Relaxed crystal structures

Al3Si2P3 (R3m), relaxed in r2SCAN:
{"group": "R3m", "cell": {"a": 7.76, "c": 9.487}, "sites": [["Si", "3a", 0, 0, 0], ["Si", "3a", 0, 0, 0.244], ["Al", "9b", 0.1671, 0.8329, 0.3295], ["P", "9b", 0.1716, 0.8284, 0.5809]]}
